Relaxed structures: Immm LiC(011) on P-1 In4Sn3O12(001)

6 cells of LiC(011) on 2 of In4Sn3O12(001), with [3-11] along [010]; the film is strained by +2.9% and −3.8% in the plane and −0.2% along its normal. The learned potential PET-MAD placed the film on the substrate, for up to three pairs of terminations. DFT then relaxed up to 6 Å on each side of the interface, with the rest of the substrate held and the rest of the film rigid, and the same atoms of each slab alone.

The interface (C72In32Li72O96Sn24), relaxed in r2SCAN+rVV10:
296
Lattice="-1.011 6.1835 0 -12.3552 0 0 0 0 60.48" pbc="T T F"
O -8.247 0.141 7.739
O -2.07 0.141 7.739
Sn -8.162 1.909 8.484
Sn -1.984 1.909 8.484
O -10.046 2.599 8.512
O -3.868 2.599 8.512
O -7.559 3.777 8.634
O -1.381 3.777 8.634
In -9.957 4.721 8.915
In -3.779 4.721 8.915
O -11.799 5.727 9.294
O -5.621 5.727 9.294
In -11.055 1.475 10.078
In -4.878 1.475 10.078
O -7.025 1.602 10.119
O -0.847 1.602 10.119
Sn -12.955 4.452 10.476
Sn -6.777 4.452 10.476
O -8.795 5.099 10.644
O -2.618 5.099 10.644
O -11.161 3.542 10.739
O -4.983 3.542 10.739
O -9.461 1.539 11.596
O -3.283 1.539 11.596
O -11.831 0.039 11.705
O -5.654 0.039 11.705
Sn -7.656 0.647 11.831
Sn -1.478 0.647 11.831
O -7.441 3.483 12.229
O -1.264 3.483 12.229
In -9.606 3.615 12.285
In -3.429 3.615 12.285
O -9.839 5.556 13.079
O -3.661 5.556 13.079
In -10.676 0.572 13.384
In -4.499 0.572 13.384
O -10.948 2.712 13.649
O -4.77 2.712 13.649
O -7.05 1.214 13.718
O -0.872 1.214 13.718
Sn -12.858 3.192 14.158
Sn -6.68 3.192 14.158
O -12.632 5.202 14.537
O -6.454 5.202 14.537
O -8.615 3.563 14.783
O -2.437 3.563 14.783
In -8.811 5.768 14.972
In -2.633 5.768 14.972
O -9.643 0.825 15.291
O -3.465 0.825 15.291
O -12.04 2.927 16.044
O -5.862 2.927 16.044
Sn -9.952 2.673 16.098
Sn -3.774 2.673 16.098
In -11.936 5.586 16.58
In -5.759 5.586 16.58
O -6.827 0.025 16.761
O -0.65 0.025 16.761
O -10.047 4.69 16.757
O -3.869 4.69 16.757
O -10.704 1.329 17.654
O -4.527 1.329 17.654
O -8.496 2.848 17.658
O -2.318 2.848 17.658
In -6.606 1.951 17.835
In -0.429 1.951 17.835
Sn -8.591 4.865 18.317
Sn -2.413 4.865 18.317
O -12.68 4.611 18.371
O -6.503 4.611 18.371
O -7.889 0.529 19.124
O -1.711 0.529 19.124
In -9.732 1.77 19.443
In -3.554 1.77 19.443
O -9.928 3.975 19.632
O -3.75 3.975 19.632
O -12.088 2.336 19.878
O -5.911 2.336 19.878
Sn -11.863 4.346 20.257
Sn -5.685 4.346 20.257
O -10.482 0.14 20.697
O -4.304 0.14 20.697
O -7.595 4.826 20.766
O -1.417 4.826 20.766
In -6.855 0.782 21.031
In -0.678 0.782 21.031
O -8.716 1.979 21.343
O -2.539 1.979 21.343
In -8.939 3.92 22.113
In -2.761 3.92 22.113
O -11.113 4.09 22.177
O -4.935 4.09 22.177
Sn -9.871 0.665 22.623
Sn -3.694 0.665 22.623
O -11.879 1.328 22.725
O -5.701 1.328 22.725
O -9.05 6 22.771
O -2.873 6 22.771
O -7.41 3.953 23.722
O -1.232 3.953 23.722
O -9.748 2.441 23.768
O -3.57 2.441 23.768
Sn -11.755 3.104 23.87
Sn -5.578 3.104 23.87
O -11.525 5.862 24.316
O -5.347 5.862 24.316
In -7.521 6.032 24.38
In -1.343 6.032 24.38
O -6.732 1.79 25.15
O -0.555 1.79 25.15
In -8.593 2.986 25.462
In -2.416 2.986 25.462
O -8.865 5.126 25.727
O -2.688 5.126 25.727
O -11.144 3.628 25.796
O -4.967 3.628 25.796
Sn -10.772 5.633 26.197
Sn -4.613 5.609 26.251
O -9.529 1.43 26.619
O -3.332 1.392 26.683
O -12.717 6.035 26.759
O -6.548 5.977 26.768
In -5.72 2.001 27.05
In -11.968 2.055 27.046
O -7.599 3.217 27.371
O -1.53 3.222 27.434
Sn -7.914 5.082 28.032
Sn -1.721 5.161 27.96
O -9.959 5.255 28.018
O -3.75 5.214 28.168
O -6.999 0.92 28.684
In -8.916 1.787 28.707
O -0.807 0.951 28.791
O -10.978 2.505 28.778
In -2.735 1.767 28.896
O -4.761 2.402 28.869
O -12.845 4.89 29.503
O -6.499 5.116 29.506
O -8.807 3.685 29.82
In -10.791 4.51 29.797
In -4.578 4.428 30.002
O -9.814 0.5 30.229
Sn -5.635 1.075 30.304
Sn -11.67 1.269 30.327
O -2.765 3.4 30.445
O -3.684 0.505 30.644
O -5.818 2.955 31.248
O -11.603 3.113 31.303
In -7.547 4.258 31.332
O -6.898 0.127 31.471
In -1.172 4.311 31.471
O -0.287 0.247 31.651
Li -3.409 2.561 32.103
Li -3.616 0.105 32.953
Li -10.66 3.024 33.011
Li -7.795 0.335 33.099
Li -5.928 2.902 33.189
C -8.302 4.013 33.376
C -4.186 4.188 33.412
Li -0.113 0.429 33.473
C -2.269 1.63 33.597
C -0.826 4.287 33.585
C -5.435 0.916 33.828
C -9.732 0.992 33.873
C -10.763 1.411 34.443
C -8.935 4.32 34.406
C -4.785 4.366 34.499
C -6.352 1.284 34.596
C -1.973 1.075 34.675
C -12.915 4.48 34.779
Li -8.312 2.157 35.043
Li -4.037 2.187 35.012
Li -6.741 5.274 35.022
Li -12.633 2.341 35.134
Li -2.74 5.16 35.1
Li -10.947 5.356 35.07
Li -10.671 1.379 36.713
Li -9.091 4.447 36.708
Li -4.982 4.422 36.722
Li -2.319 1.264 36.794
Li -6.514 1.372 36.759
Li -0.798 4.481 36.859
C -8.518 2.272 37.203
C -4.362 2.254 37.235
C -6.972 5.329 37.209
C -12.556 2.248 37.284
C -2.804 5.262 37.281
C -11.006 5.376 37.262
C -9.248 2.604 38.162
C -5.13 2.604 38.162
C -1.012 2.604 38.162
C -11.813 5.696 38.162
C -7.695 5.696 38.162
C -3.576 5.696 38.162
Li -8.693 0.385 38.625
Li -4.575 0.385 38.625
Li -0.456 0.385 38.625
Li -11.258 3.476 38.625
Li -7.139 3.476 38.625
Li -3.021 3.476 38.625
Li -9.51 2.705 40.331
Li -5.392 2.705 40.331
Li -1.274 2.705 40.331
Li -12.075 5.797 40.331
Li -7.957 5.797 40.331
Li -3.838 5.797 40.331
C -8.958 0.488 40.795
C -4.839 0.488 40.795
C -0.721 0.488 40.795
C -11.523 3.58 40.795
C -7.404 3.58 40.795
C -3.286 3.58 40.795
C -9.685 0.901 41.725
C -5.567 0.901 41.725
C -1.449 0.901 41.725
C -12.25 3.993 41.725
C -8.132 3.993 41.725
C -4.013 3.993 41.725
Li -11.695 1.773 42.189
Li -7.576 1.773 42.189
Li -3.458 1.773 42.189
Li -10.141 4.865 42.189
Li -6.023 4.865 42.189
Li -1.904 4.865 42.189
Li -9.947 1.002 43.894
Li -5.829 1.002 43.894
Li -1.71 1.002 43.894
Li -12.512 4.094 43.894
Li -8.394 4.094 43.894
Li -4.275 4.094 43.894
C -11.96 1.877 44.359
C -7.841 1.877 44.359
C -3.723 1.877 44.359
C -10.406 4.968 44.359
C -6.287 4.968 44.359
C -2.169 4.968 44.359
C -12.687 2.29 45.288
C -8.569 2.29 45.288
C -4.45 2.29 45.288
C -11.133 5.382 45.288
C -7.015 5.382 45.288
C -2.897 5.382 45.288
Li -12.132 0.07 45.752
Li -8.013 0.07 45.752
Li -3.895 0.07 45.752
Li -10.578 3.162 45.752
Li -6.46 3.162 45.752
Li -2.341 3.162 45.752
Li -8.831 2.39 47.458
Li -4.712 2.39 47.458
Li -0.594 2.39 47.458
Li -11.395 5.482 47.458
Li -7.277 5.482 47.458
Li -3.158 5.482 47.458
C -8.278 0.174 47.922
C -4.16 0.174 47.922
C -0.041 0.174 47.922
C -10.843 3.265 47.922
C -6.724 3.265 47.922
C -2.606 3.265 47.922
C -9.056 0.538 48.826
C -4.938 0.538 48.826
C -0.819 0.538 48.826
C -11.621 3.629 48.826
C -7.503 3.629 48.826
C -3.384 3.629 48.826
Li -11.033 1.432 49.306
Li -6.915 1.432 49.306
Li -2.797 1.432 49.306
Li -9.48 4.524 49.306
Li -5.361 4.524 49.306
Li -1.243 4.524 49.306
Li -9.295 0.646 51.014
Li -5.176 0.646 51.014
Li -1.058 0.646 51.014
Li -11.859 3.738 51.014
Li -7.741 3.738 51.014
Li -3.623 3.738 51.014
C -11.254 1.542 51.5
C -7.136 1.542 51.5
C -3.018 1.542 51.5
C -9.701 4.634 51.5
C -5.582 4.634 51.5
C -1.464 4.634 51.5
C -12.096 1.906 52.345
C -7.978 1.906 52.345
C -3.859 1.906 52.345
C -10.542 4.998 52.345
C -6.424 4.998 52.345
C -2.306 4.998 52.345
Li -9.888 2.791 52.731
Li -5.769 2.791 52.731
Li -1.651 2.791 52.731
Li -12.453 5.883 52.731
Li -8.334 5.883 52.731
Li -4.216 5.883 52.731
